Relaxed structures: Fd-3m MgRh2O4(111) on P63/mmc MoSe2(0001)

2 cells of MgRh2O4(111) on 6 of MoSe2(0001), with [1-10] along [1-100]; the film is strained by −4.9% and −4.9% in the plane and +4.8% along its normal. The learned potential PET-MAD placed the film on the substrate, for up to three pairs of terminations. DFT then relaxed up to 6 Å on each side of the interface, with the rest of the substrate held and the rest of the film rigid, and the same atoms of each slab alone.

The interface (20 Mg, 24 Mo, 80 O, 40 Rh and 48 Se atoms), relaxed in r2SCAN+rVV10:
212
Lattice="0 5.733 0 -9.9299 0 0 0 0 64" pbc="T T F"
Se -8.27 0.955 6.776
Se -4.96 0.955 6.776
Se -1.65 0.955 6.776
Se -9.925 3.822 6.776
Se -6.615 3.822 6.776
Se -3.305 3.822 6.776
Mo -9.927 1.91 8.43
Mo -6.617 1.91 8.43
Mo -3.307 1.91 8.43
Mo -8.272 4.777 8.43
Mo -4.962 4.777 8.43
Mo -1.652 4.777 8.43
Se -8.273 0.954 10.079
Se -4.963 0.954 10.079
Se -1.653 0.954 10.079
Se -9.928 3.821 10.079
Se -6.617 3.821 10.079
Se -3.308 3.821 10.079
Se -6.62 1.911 13.364
Se -3.31 1.911 13.364
Se 0 1.911 13.364
Se -8.275 4.777 13.364
Se -4.965 4.777 13.364
Se -1.655 4.777 13.364
Mo -8.275 0.956 15.023
Mo -4.965 0.956 15.023
Mo -1.655 0.956 15.023
Mo -6.62 3.822 15.023
Mo -3.31 3.822 15.023
Mo 0 3.822 15.023
Se -6.62 1.911 16.683
Se -3.31 1.911 16.683
Se 0 1.911 16.683
Se -8.275 4.777 16.683
Se -4.965 4.777 16.683
Se -1.655 4.777 16.683
Se -8.275 0.956 19.927
Se -4.965 0.956 19.927
Se -1.655 0.956 19.927
Se -6.62 3.822 19.927
Se -3.31 3.822 19.927
Se 0 3.822 19.927
Mo -6.62 1.911 21.586
Mo -3.31 1.911 21.586
Mo 0 1.911 21.586
Mo -8.275 4.777 21.586
Mo -4.965 4.777 21.586
Mo -1.655 4.777 21.586
Se -8.275 0.956 23.246
Se -4.965 0.956 23.246
Se -1.655 0.956 23.246
Se -6.62 3.822 23.246
Se -3.31 3.822 23.246
Se 0 3.822 23.246
Se -3.302 1.958 26.435
Se -4.953 4.815 26.442
Se -1.655 4.818 26.442
Se -6.633 1.948 26.51
Se -9.889 1.954 26.5
Se -8.266 4.867 26.519
Mo -4.927 0.977 28.108
Mo -1.663 1.006 28.09
Mo -6.582 3.892 28.122
Mo -3.306 3.861 28.117
Mo -0.03 3.882 28.132
Mo -8.267 1.022 28.192
Se -6.464 1.978 29.841
Se -3.297 1.954 29.772
Se -8.305 4.731 29.848
Se -4.927 4.836 29.785
Se -1.673 4.841 29.774
Se -0.08 2.032 29.859
Rh -8.223 1.044 31.158
Mg -1.649 0.947 32.099
Mg -6.596 3.807 32.091
O -9.755 0.876 32.712
O -7.555 2.251 32.696
O -9.917 3.792 32.847
O -7.488 5.348 32.768
O -4.962 0.957 32.855
O -2.485 2.415 32.963
O -4.92 3.807 32.959
O -2.5 5.214 32.96
Rh -9.081 5.216 33.95
Rh -6.615 0.959 33.958
Rh -9.116 2.353 33.954
Rh -4.128 2.378 33.96
Rh -1.638 3.816 33.956
Rh -4.138 5.254 33.958
O -8.271 0.928 35.167
O -5.729 2.283 35.246
O -0.747 2.479 35.244
O -8.394 3.78 35.229
O -3.298 3.821 35.177
O -0.735 5.138 35.241
O -5.747 5.382 35.239
O -3.434 0.947 35.258
Mg -1.646 0.938 35.993
Mg -6.617 3.825 35.995
Rh -4.965 0.954 36.574
Rh -9.918 3.81 36.571
Mg -8.268 0.95 37.123
Mg -3.302 3.815 37.129
O -6.497 0.951 37.914
O -4.194 2.285 37.913
O -9.152 2.484 37.912
O -1.532 3.818 37.914
O -9.159 5.151 37.913
O -4.187 5.35 37.912
O -1.65 0.953 37.989
O -6.615 3.819 37.989
Rh -3.304 0.953 39.153
Rh -5.789 2.384 39.153
Rh -0.819 2.383 39.153
Rh -8.269 3.819 39.153
Rh -5.784 5.249 39.153
Rh -0.824 5.251 39.153
O -4.96 0.951 40.316
O -9.925 3.818 40.316
O -0.114 0.95 40.396
O -2.418 2.287 40.394
O -7.384 2.485 40.394
O -5.079 3.816 40.396
O -7.383 5.154 40.394
O -2.419 5.351 40.394
Mg -8.271 0.951 41.158
Mg -3.306 3.818 41.158
Rh -1.651 0.952 41.733
Rh -6.616 3.818 41.733
Mg -4.959 0.95 42.306
Mg -9.924 3.816 42.306
O -8.27 0.953 43.15
O -3.187 0.951 43.074
O -0.884 2.285 43.074
O -5.842 2.484 43.073
O -8.152 3.818 43.074
O -3.305 3.819 43.15
O -5.849 5.151 43.074
O -0.877 5.35 43.073
Rh -9.924 0.953 44.313
Rh -7.439 2.383 44.313
Rh -2.479 2.384 44.313
Rh -4.959 3.819 44.313
Rh -2.474 5.249 44.313
Rh -7.444 5.251 44.313
O -1.65 0.951 45.476
O -6.615 3.818 45.476
O -6.734 0.95 45.556
O -9.038 2.287 45.554
O -4.074 2.485 45.554
O -1.769 3.816 45.556
O -4.073 5.154 45.554
O -9.039 5.351 45.554
Mg -4.961 0.951 46.319
Mg -9.926 3.818 46.319
Rh -8.271 0.952 46.894
Rh -3.306 3.818 46.894
Mg -1.649 0.95 47.467
Mg -6.614 3.816 47.467
O -9.807 0.951 48.234
O -7.503 2.285 48.234
O -2.532 2.484 48.233
O -4.842 3.818 48.234
O -2.539 5.151 48.234
O -7.496 5.35 48.233
O -4.96 0.953 48.31
O -9.925 3.819 48.31
Rh -6.614 0.953 49.473
Rh -9.099 2.384 49.474
Rh -4.129 2.383 49.474
Rh -1.649 3.819 49.473
Rh -9.094 5.249 49.474
Rh -4.134 5.251 49.474
O -8.27 0.951 50.636
O -3.305 3.818 50.636
O -3.424 0.95 50.717
O -5.728 2.287 50.714
O -0.764 2.485 50.715
O -8.389 3.816 50.717
O -0.763 5.154 50.714
O -5.729 5.351 50.715
Mg -1.651 0.951 51.479
Mg -6.616 3.818 51.479
Rh -4.962 0.952 52.06
Rh -9.924 3.818 52.056
Mg -8.268 0.95 52.625
Mg -3.317 3.817 52.623
O -6.49 0.952 53.418
O -1.642 0.951 53.431
O -4.217 2.295 53.389
O -9.124 2.5 53.383
O -6.609 3.817 53.444
O -1.551 3.819 53.353
O -9.125 5.133 53.385
O -4.214 5.34 53.386
Rh -3.297 0.949 54.647
Rh -0.825 2.396 54.641
Rh -8.273 3.815 54.648
Rh -0.826 5.237 54.644
Rh -5.776 5.25 54.649
Rh -5.778 2.384 54.653
O -0.107 0.951 55.749
O -4.962 0.951 55.754
O -2.418 2.277 55.769
O -9.911 3.816 55.762
O -2.421 5.353 55.769
O -7.365 2.506 55.909
O -5.097 3.819 55.905
O -7.364 5.128 55.906
Mg -3.252 3.815 56.307
Mg -8.318 0.95 56.356
Rh -6.599 3.813 57.256

The strained slab of Fd-3m MgRh2O4(111) alone (20 Mg, 80 O and 40 Rh atoms), relaxed in r2SCAN+rVV10:
140
Lattice="0 5.733 0 -9.9299 0 0 0 0 40.32" pbc="T T F"
Rh -8.263 0.979 7.179
Mg -1.663 0.98 8.126
Mg -6.568 3.848 8.057
O -9.754 0.981 8.545
O -7.491 2.304 8.57
O -7.492 5.393 8.567
O -4.953 0.98 8.702
O -2.505 2.497 8.735
O -9.904 3.847 8.7
O -2.505 5.197 8.735
O -4.874 3.847 8.76
Rh -6.597 0.981 9.812
Rh -9.085 2.417 9.812
Rh -4.116 2.408 9.807
Rh -1.633 3.847 9.804
Rh -9.085 5.277 9.812
Rh -4.115 5.286 9.807
O -8.257 0.98 11.018
O -3.289 3.847 11.032
O -3.408 0.981 11.104
O -5.733 2.295 11.083
O -0.724 2.508 11.08
O -8.387 3.847 11.064
O -0.724 5.185 11.08
O -5.733 5.398 11.083
Mg -1.632 0.98 11.855
Mg -6.602 3.847 11.852
Rh -4.948 0.98 12.421
Rh -9.911 3.847 12.419
Mg -8.255 0.979 12.977
Mg -3.291 3.846 12.978
O -6.485 0.981 13.762
O -1.638 0.983 13.838
O -4.181 2.315 13.762
O -9.139 2.514 13.761
O -6.603 3.849 13.838
O -1.52 3.848 13.762
O -9.146 5.181 13.762
O -4.174 5.38 13.761
Rh -3.292 0.983 15.001
Rh -5.776 2.414 15.001
Rh -0.806 2.413 15.001
Rh -8.257 3.85 15.001
Rh -5.771 5.279 15.001
Rh -0.811 5.281 15.001
O -4.947 0.981 16.164
O -0.102 0.98 16.244
O -2.406 2.317 16.242
O -7.371 2.515 16.242
O -9.912 3.848 16.164
O -5.066 3.846 16.244
O -7.371 5.184 16.242
O -2.406 5.381 16.242
Mg -8.258 0.982 17.007
Mg -3.293 3.848 17.007
Rh -1.638 0.982 17.582
Rh -6.603 3.848 17.582
Mg -4.946 0.98 18.155
Mg -9.911 3.846 18.155
O -3.175 0.981 18.922
O -0.871 2.315 18.922
O -5.829 2.514 18.921
O -8.14 3.848 18.922
O -5.836 5.181 18.922
O -0.864 5.38 18.921
O -8.258 0.983 18.998
O -3.293 3.849 18.998
Rh -9.912 0.983 20.161
Rh -7.426 2.413 20.162
Rh -2.466 2.414 20.162
Rh -4.947 3.85 20.161
Rh -7.431 5.281 20.162
Rh -2.461 5.279 20.162
O -1.638 0.981 21.324
O -6.603 3.848 21.324
O -6.721 0.98 21.405
O -9.026 2.317 21.402
O -4.061 2.515 21.403
O -1.756 3.846 21.405
O -4.061 5.184 21.402
O -9.026 5.381 21.403
Mg -4.948 0.982 22.167
Mg -9.913 3.848 22.167
Rh -8.258 0.982 22.742
Rh -3.293 3.848 22.742
Mg -1.636 0.98 23.315
Mg -6.601 3.846 23.315
O -9.795 0.981 24.083
O -7.491 2.315 24.082
O -2.519 2.514 24.081
O -4.83 3.848 24.083
O -2.526 5.181 24.082
O -7.484 5.38 24.081
O -4.948 0.983 24.158
O -9.912 3.849 24.158
Rh -6.602 0.983 25.322
Rh -9.086 2.414 25.322
Rh -4.116 2.413 25.322
Rh -1.637 3.85 25.322
Rh -9.081 5.279 25.322
Rh -4.121 5.281 25.322
O -8.258 0.981 26.485
O -3.292 3.848 26.485
O -3.411 0.98 26.565
O -5.716 2.317 26.563
O -0.751 2.515 26.563
O -8.376 3.846 26.565
O -0.751 5.184 26.563
O -5.716 5.381 26.563
Mg -1.638 0.982 27.327
Mg -6.603 3.848 27.327
Rh -4.949 0.982 27.908
Rh -9.912 3.848 27.904
Mg -8.255 0.981 28.473
Mg -3.304 3.847 28.472
O -4.205 2.325 29.237
O -9.111 2.53 29.231
O -1.538 3.849 29.201
O -9.112 5.163 29.233
O -4.202 5.37 29.235
O -6.478 0.982 29.267
O -1.63 0.981 29.279
O -6.596 3.848 29.293
Rh -3.284 0.979 30.495
Rh -5.765 2.414 30.501
Rh -0.812 2.426 30.49
Rh -8.26 3.845 30.497
Rh -5.764 5.281 30.497
Rh -0.813 5.267 30.492
O -4.949 0.981 31.602
O -0.094 0.982 31.598
O -2.405 2.308 31.618
O -9.898 3.847 31.61
O -2.408 5.383 31.617
O -7.352 2.536 31.758
O -5.084 3.849 31.753
O -7.352 5.158 31.754
Mg -8.305 0.98 32.205
Mg -3.239 3.845 32.155
Rh -6.587 3.844 33.104
